Relaxed structures from a DFT study of an O vacancy holding one H in amorphous In-Ga-Zn oxide (In:Ga:Zn = 2:1:1)

They can include metastable forms and reference structures, such as a clean host or a free molecule. Learned potentials proposed many of the starting structures, and made any amorphous part.

A periodic cell (Ga18HIn36O98Zn18, charge +1), relaxed in HSE06:
171
Lattice="13.0015 0 0 0 13.0015 0 0 0 13.0015" pbc="T T T"
O 0.478 0.528 0.096
O 3.221 1.721 0.126
Zn 7.436 2.82 0.063
O 12.098 6.344 0.127
In 2.593 3.631 0.254
Ga 2.096 12.573 0.413
In 9.479 12.631 0.407
O 6.687 0.978 0.534
O 0.65 4.215 0.462
O 7.726 6.264 0.481
O 11.184 11.418 0.502
In 1.134 6.441 0.615
Ga 7.775 8.12 0.703
In 3.864 8.609 0.657
O 9.573 8.648 0.687
O 5.731 3.863 0.826
O 3.202 5.505 0.84
O 4.505 10.588 0.788
Zn 4.958 1.858 0.884
Ga 9.148 5.224 0.991
O 5.363 7.353 1.106
O 1.895 8.361 1.059
O 0.973 11.229 1.298
O 11.345 3.522 1.382
Ga 9.968 2.389 1.522
O 8.475 3.573 1.672
O 12.119 8.691 1.741
In 12.439 12.676 1.77
Ga 0.786 9.501 1.904
O 3.076 12.828 1.946
O 8.882 11.447 2.026
O 10.537 0.705 2.076
In 10.423 9.952 2.086
O 7.239 8.826 2.33
In 0.123 3.442 2.411
O 10.031 5.926 2.424
O 2.346 3.334 2.497
Zn 6.811 0.68 2.561
Ga 3.005 5.155 2.743
O 1.309 6.004 2.745
Zn 2.459 1.388 2.783
O 5.421 2.061 2.816
Zn 7.271 10.659 2.765
In 4.186 11.271 2.756
In 6.298 4.018 2.889
Zn 11.271 7.317 2.894
O 0.319 1.313 2.954
In 5.679 7.625 3.207
O 4.07 9.084 3.198
O 4.733 5.561 3.308
O 6.045 12.011 3.269
O 11.572 11.393 3.409
O 8.301 1.158 3.737
O 7.435 5.589 3.663
O 10.104 8.731 3.835
O 0.974 9.452 3.778
In 9.64 12.488 3.782
Ga 9.224 5.314 3.95
O 9.975 3.673 4.412
O 0.125 3.831 4.549
O 3.074 1.276 4.63
Zn 5.063 1.714 4.715
In 0.804 5.979 4.735
O 11.823 6.506 4.663
Ga 12.768 10.567 4.653
O 8.265 11.184 4.683
O 2.668 4.937 4.815
Zn 8.413 9.227 4.767
O 3.489 11.379 4.756
In 12.605 0.862 4.902
In 2.772 9.433 4.915
Ga 9.254 2.082 5.021
O 6.048 3.461 5.021
O 6.689 8.287 5.018
O 0.717 12.122 5.006
O 10.627 0.804 5.127
In 2.058 3.015 5.438
Zn 11.456 4.436 5.438
In 4.654 4.947 5.537
Zn 6.648 11.935 5.483
Ga 2.452 12.709 5.515
O 9.321 6.201 5.608
H 5.617 6.446 5.553
Zn 7.328 6.405 5.585
In 10.745 7.956 5.85
O 5.676 0.466 6.01
O 11.949 9.715 6.038
O 1.014 1.455 6.229
O 3.848 8.257 6.241
O 3.788 3.159 6.613
O 9 8.818 6.599
O 8.613 2.272 6.688
Zn 7.034 3.391 6.71
O 0.971 6.518 6.724
O 1.678 9.964 6.696
In 5.767 8.819 6.871
O 6.732 10.66 7.083
O 11.333 4.619 7.326
O 7.374 5.259 7.289
O 2.873 12.698 7.389
O 4.407 5.589 7.54
In 2.819 6.936 7.528
In 4.873 0.949 7.824
In 9.376 5.567 7.821
In 12.894 10.303 7.858
In 8.978 10.362 7.857
O 10.775 7.152 7.958
O 12.6 12.455 8.013
O 9.408 12.319 8.139
In 2.856 10.719 8.185
In 1.194 0.892 8.287
O 6.425 2.409 8.29
Ga 3.702 3.837 8.348
In 12.694 6.051 8.337
In 8.229 1.061 8.379
O 0.293 2.728 8.504
O 5.993 7.893 8.688
O 2.252 4.973 8.833
O 10.971 10.118 8.793
O 4.655 10.153 8.808
O 3.366 1.944 8.902
In 6.09 5.879 8.945
O 6.379 12.838 8.887
In 11.39 3.244 9.01
Ga 6.267 11.02 8.982
Ga 11.048 12.692 8.967
O 10.359 1.435 9.135
O 12.935 7.983 9.161
O 9.533 4.144 9.41
O 2.934 7.707 9.396
Ga 11.136 8.379 9.38
O 1.308 10.44 9.48
O 5.039 4.2 9.634
O 7.768 10.001 9.565
O 8.022 6.281 9.808
Zn 1.103 3.718 9.92
Ga 6.309 2.891 10.147
O 12.446 4.867 10.096
Zn 4.66 8.439 10.084
O 1.28 0.988 10.401
O 7.911 1.672 10.405
Zn 8.1 8.106 10.412
In 3.092 5.793 10.634
In 1.392 8.66 10.638
Ga 8.691 4.915 10.849
O 10.087 8.011 10.79
O 11.611 12.625 10.813
In 3.219 1.476 11.006
Zn 9.8 1.803 11.03
O 5.28 1.675 11.112
O 4.995 6.492 11.095
O 5.806 11.365 11.107
O 2.583 3.711 11.181
O 11.73 2.493 11.34
Ga 12.789 0.968 11.433
In 6.732 0.234 11.456
O 7.168 4.029 11.456
O 1.656 6.831 11.644
O 3.607 9.269 11.589
Zn 7.584 10.423 11.577
O 12.661 9.308 11.73
Zn 12.029 11.037 11.763
O 8.428 12.062 11.796
O 3.047 12.331 11.862
Ga 4.25 10.97 11.985
O 7.179 8.678 12.059
In 11.9 4.416 12.295
O 9.82 4.864 12.296
In 11.214 8.066 12.568
O 9.318 1.686 12.902
In 5.732 5.704 12.867
